Relaxed surfaces of Au2Pd5O8 (P41212)

Miller indices refer to the conventional cell with roughly a = 8.6 Å, c = 10.6 Å. A slab's termination, or an adsorbate's site, needn't be the most stable one. Unless it was free, the lattice is the bulk crystal's, which may come from another functional.

A (111) slab (16 Au, 64 O and 40 Pd atoms), relaxed in PBEsol with the first 60 atoms held:
120
Lattice="12.1002 0 0 6.0501 12.2457 0 0 0 23.5387" pbc="T T F"
O 3.02 5.928 9.792
O 6.06 5.918 9.802
O 9.08 5.932 9.783
O 12.108 5.939 9.829
O 15.094 12.032 9.767
O 6.019 12.054 9.824
O 9.057 12.06 9.78
O 12.131 12.052 9.752
Pd 1.472 0.964 10.445
Au 4.592 0.964 10.445
Au 10.512 0.964 10.445
Pd 9.092 4.015 10.448
Pd 10.596 7.088 10.427
Pd 13.615 7.091 10.423
Pd 9.058 10.145 10.434
Pd 12.1 10.169 10.41
Pd 15.142 10.159 10.442
Pd 3.008 4.029 10.456
Pd 6.05 4.006 10.481
Pd 4.546 7.086 10.464
Pd 7.565 7.084 10.467
O 3.007 2.114 11.11
O 6.081 2.122 11.139
O 9.044 2.142 11.124
O 12.07 2.121 11.067
O 6.058 8.235 11.062
O 9.07 8.246 11.098
O 15.13 8.242 11.108
O 12.11 8.256 11.088
O 3.056 4.407 12.411
O 6.019 4.404 12.435
O 9.094 4.433 12.428
O 12.131 4.467 12.4
O 6.042 10.598 12.405
O 9.07 10.555 12.422
O 12.09 10.565 12.4
O 15.131 10.561 12.414
Au 12.1 2.558 13.028
Au 6.05 8.691 13.01
Pd 3.004 2.537 13.082
Au 6.05 2.494 13.141
Pd 9.096 2.523 13.074
Au 7.509 5.592 13.075
Pd 10.628 5.592 13.075
Au 13.688 5.592 13.075
Au 12.1 8.627 13.122
Pd 15.104 8.648 13.069
Pd 9.096 8.662 13.077
Pd 7.555 11.7 13.086
Pd 10.585 11.732 13.061
Pd 13.605 11.731 13.065
Pd 16.635 11.698 13.09
O 3.03 0.624 13.737
O 6.042 0.587 13.746
O 9.07 0.63 13.728
O 6.019 6.781 13.715
O 9.094 6.752 13.723
O 15.156 6.778 13.74
O 12.09 0.62 13.75
O 12.131 6.718 13.751
O 6.044 7.416 6.919
O 6.101 1.327 7.043
O 12.117 1.317 7.061
O 8.901 7.246 7.093
O 12.311 7.285 7.074
O 3.038 1.258 7.165
O 9.107 1.302 7.185
O 15.169 7.36 7.152
Au 6.037 5.485 7.497
Au 6.058 11.66 7.614
Au 12.258 11.675 7.611
Pd 4.565 8.525 7.737
Au 7.582 8.521 7.717
Pd 1.542 2.389 7.814
Pd 4.561 2.374 7.807
Pd 7.587 2.415 7.809
Pd 10.616 2.438 7.779
Pd 3.089 5.513 7.768
Pd 8.895 5.514 7.782
Au 12.286 5.477 7.762
Au 13.636 8.511 7.811
Pd 8.952 11.672 7.763
Pd 15.172 11.723 7.782
O 6.06 9.744 8.192
O 12.145 3.565 8.338
O 6.046 3.617 8.421
O 8.976 9.778 8.448
O 12.192 9.788 8.41
O 15.171 9.751 8.432
O 3.067 3.586 8.457
O 9.089 3.596 8.469
O 9.101 9.04 15.037
O 6.023 9.061 15.034
O 12.089 2.92 15.059
O 3.016 2.955 15.061
O 6.061 2.995 15.089
O 9.066 2.963 15.065
O 12.087 9.068 15.088
O 15.141 9.058 15.058
Pd 4.539 4.17 15.634
Pd 7.558 4.19 15.646
Pd 10.593 4.184 15.64
Pd 13.589 10.288 15.624
Pd 3.056 1.009 15.721
Pd 9.143 1.029 15.742
Pd 13.594 4.137 15.687
Pd 5.969 7.135 15.689
Pd 9.065 7.146 15.733
Pd 15.182 7.086 15.708
Au 10.56 10.29 15.677
Au 16.657 10.291 15.693
Pd 11.959 0.999 15.791
O 12.1 5.172 16.305
O 3.024 5.271 16.321
O 6.035 5.309 16.299
O 9.067 5.308 16.333
O 12.115 11.306 16.328
O 15.109 11.422 16.35
O 9.251 11.524 16.422
O 5.861 11.511 16.482

A (101) slab (16 Au, 64 O and 40 Pd atoms), relaxed in PBEsol:
120
Lattice="8.5562 0 0 0 13.6588 0 0 0 27.7018" pbc="T T F"
O 2.036 3.776 7.206
O 2.051 10.323 7.185
O 4.174 0.529 7.345
Au 2.943 2.033 7.292
Pd 3.18 5.425 7.324
O 4.136 7.091 7.372
Pd 2.973 8.708 7.436
Au 0.855 7.578 8.691
O 8.426 9.33 8.688
Au 1.103 10.975 8.743
Pd 0.999 0.766 8.829
O 2.088 12.726 8.849
Pd 5.24 0.723 8.915
O 0.006 2.428 8.863
Pd 1.062 4.106 8.888
O 6.46 5.972 8.908
O 4.316 9.269 8.94
Pd 5.448 10.947 8.93
O 6.377 12.655 8.856
O 4.614 2.528 9.028
O 2.026 5.905 8.959
Pd 5.264 7.475 8.963
Pd 7.482 9.697 10.426
O 0.02 11.343 10.415
O 6.457 1.09 10.529
O 2.191 1.172 10.533
Pd 7.543 2.805 10.527
Au 3.368 2.887 10.518
O 8.554 4.549 10.535
O 4.363 4.619 10.545
Pd 7.519 6.285 10.479
O 4.229 11.41 10.548
Au 7.526 13.033 10.487
Pd 3.182 13.095 10.492
Pd 3.229 6.284 10.606
O 6.435 7.977 10.554
Pd 3.273 9.662 10.627
O 2.256 7.98 10.704
Pd 1.095 1.511 12.173
Pd 5.364 1.522 12.177
O 2.158 3.238 12.178
O 6.467 3.175 12.176
Au 5.451 4.903 12.232
Pd 1.095 4.953 12.19
O 0.036 6.646 12.197
O 2.157 10.065 12.228
O 6.45 10.078 12.158
Pd 5.362 11.79 12.168
O 0.051 13.451 12.156
O 4.278 13.474 12.18
O 4.335 6.603 12.256
Pd 1.146 8.347 12.278
Au 5.349 8.338 12.26
Pd 3.216 0.185 13.85
Au 7.478 0.152 13.823
O 4.272 1.906 13.82
O 8.551 1.879 13.79
O 2.214 5.336 13.803
O 6.416 12.118 13.814
Pd 3.222 3.624 13.851
O 6.493 5.297 13.899
Pd 7.5 7.009 13.851
O 8.55 8.727 13.882
O 4.273 8.754 13.912
Pd 7.494 10.448 13.852
Au 3.2 10.481 13.879
O 2.138 12.174 13.887
Au 1.071 2.295 15.441
Pd 5.424 2.286 15.424
O 0.056 4.03 15.446
O 2.172 0.555 15.544
O 6.435 0.568 15.473
O 4.314 3.987 15.505
Au 1.173 5.73 15.47
Pd 5.373 5.68 15.512
O 6.436 7.395 15.524
O 2.189 7.458 15.525
Pd 1.086 9.111 15.525
Pd 5.373 9.122 15.529
O 0 10.818 15.522
O 4.329 10.841 15.546
Pd 1.084 12.502 15.534
O 6.534 2.653 16.998
Pd 7.551 0.971 17.075
O 2.157 2.656 17.148
Pd 7.507 4.349 17.096
Pd 3.241 4.348 17.223
O 0.085 6.014 17.157
O 4.275 6.084 17.167
Au 7.646 7.746 17.184
Pd 3.265 7.828 17.175
O 2.179 9.543 17.173
O 6.469 9.461 17.169
Pd 7.46 11.196 17.209
Au 3.248 11.258 17.214
O 8.507 12.882 17.153
Pd 3.204 0.936 17.276
O 4.298 12.948 17.287
Pd 0.986 3.158 18.739
O 6.304 4.728 18.743
O 0.336 8.105 18.674
O 0.038 1.364 18.762
O 2.182 4.661 18.794
Pd 5.34 6.527 18.814
O 4.284 8.205 18.839
Pd 0.962 9.91 18.786
O 2.099 11.637 18.846
Pd 1.17 13.345 18.772
Pd 5.277 9.867 18.873
O 6.366 11.566 18.852
O 4.148 1.303 19.014
Au 5.133 3.055 19.01
Au 5.381 13.317 18.958
Pd 7.252 1.925 20.266
O 8.414 3.542 20.33
Pd 7.458 5.208 20.378
Au 7.221 8.6 20.41
O 8.453 10.104 20.357
O 6.33 0.31 20.517
O 6.314 6.857 20.496

A (110) slab (16 Au, 64 O and 40 Pd atoms), relaxed in PBEsol with the first 53 atoms held:
120
Lattice="10.6468 0 0 0 12.1002 0 0 0 26.3076" pbc="T T F"
O 3.964 6.042 11.649
O 6.682 6.058 11.649
O 6.651 0.01 11.662
O 9.288 0.008 11.711
Pd 2.654 1.505 11.663
Pd 7.993 1.515 11.659
O 1.33 3.02 11.675
O 3.992 3.03 11.675
O 6.654 3.03 11.686
O 9.316 3.02 11.685
Pd 2.67 4.535 11.701
Pd 7.977 4.546 11.697
O 1.328 6.04 11.699
O 9.319 6.06 11.699
Pd 2.67 7.555 11.697
Pd 7.977 7.565 11.701
O 1.331 9.081 11.685
O 3.993 9.07 11.686
O 6.655 9.07 11.675
O 9.316 9.08 11.675
Pd 2.654 10.585 11.659
Pd 7.993 10.596 11.663
O 1.359 12.092 11.711
O 3.996 12.09 11.662
Au 5.323 6.05 13.117
Au 5.323 0 13.247
Pd 5.331 3.004 13.19
Pd 10.639 3.008 13.201
Pd 0 6.05 13.234
Pd 0.008 9.092 13.201
Pd 5.316 9.096 13.19
O 6.673 0.031 14.736
O 9.298 0.031 14.675
Pd 2.662 1.472 14.705
Au 7.985 1.588 14.705
O 1.334 3.007 14.716
O 3.99 3.007 14.695
O 6.626 3.056 14.697
O 9.344 3.056 14.713
Au 2.662 4.592 14.705
O 6.636 6.019 14.675
O 9.334 6.019 14.736
O 1.312 6.081 14.736
O 4.011 6.081 14.675
Au 7.985 7.509 14.705
O 1.303 9.044 14.713
O 4.021 9.044 14.697
O 6.657 9.094 14.695
O 9.313 9.094 14.716
Au 2.662 10.512 14.705
Pd 7.985 10.628 14.705
O 1.349 12.07 14.675
O 3.974 12.07 14.736
Pd 5.212 3.448 7.081
Pd 5.435 8.653 7.081
Pd 0 0 7.168
Pd 0.135 2.577 7.18
Au 5.323 6.05 7.212
Pd 10.512 9.523 7.18
O 6.682 3.032 8.649
O 4.035 3.09 8.637
O 1.299 6.03 8.592
O 9.347 6.07 8.592
O 6.611 9.01 8.637
O 3.964 9.068 8.649
O 1.333 0.014 8.739
O 3.986 0.032 8.714
O 1.366 2.911 8.737
O 9.296 2.981 8.665
Au 2.606 4.476 8.705
Pd 8.047 4.536 8.701
O 6.816 6.043 8.727
O 3.83 6.057 8.727
Pd 2.6 7.564 8.701
Au 8.04 7.624 8.705
O 1.351 9.119 8.665
O 9.281 9.189 8.737
O 6.661 12.068 8.714
O 9.313 12.086 8.739
Au 7.94 1.429 8.759
Au 2.707 10.671 8.759
Pd 5.323 0 10.066
Pd 5.321 3.047 10.144
Au 0 6.05 10.11
Pd 5.326 9.053 10.144
Pd 0.006 3.021 10.163
Pd 10.641 9.079 10.163
Au 0 0 10.252
Au 0 0 16.174
Pd 10.633 3.075 16.24
Pd 5.323 6.05 16.226
Pd 0.014 9.025 16.24
Pd 5.338 3.003 16.273
Au 0 6.05 16.299
Pd 5.309 9.097 16.273
Pd 7.967 4.57 17.54
Pd 2.68 7.53 17.54
Pd 2.49 1.554 17.584
O 3.904 2.996 17.624
O 6.75 3.017 17.622
O 1.359 3.112 17.6
O 9.271 3.132 17.589
Pd 2.676 4.544 17.579
O 3.937 6.037 17.577
O 6.709 6.063 17.577
Pd 7.971 7.556 17.579
O 1.376 8.968 17.589
O 9.288 8.989 17.6
O 3.897 9.083 17.622
O 6.743 9.104 17.624
Pd 8.157 10.546 17.584
O 9.436 0.006 17.72
Pd 8.16 1.574 17.651
O 1.386 6.039 17.729
O 9.261 6.061 17.729
Pd 2.487 10.526 17.651
O 1.211 12.095 17.72
O 7.146 0.009 17.949
O 3.5 12.092 17.949
Au 5.323 0 18.109
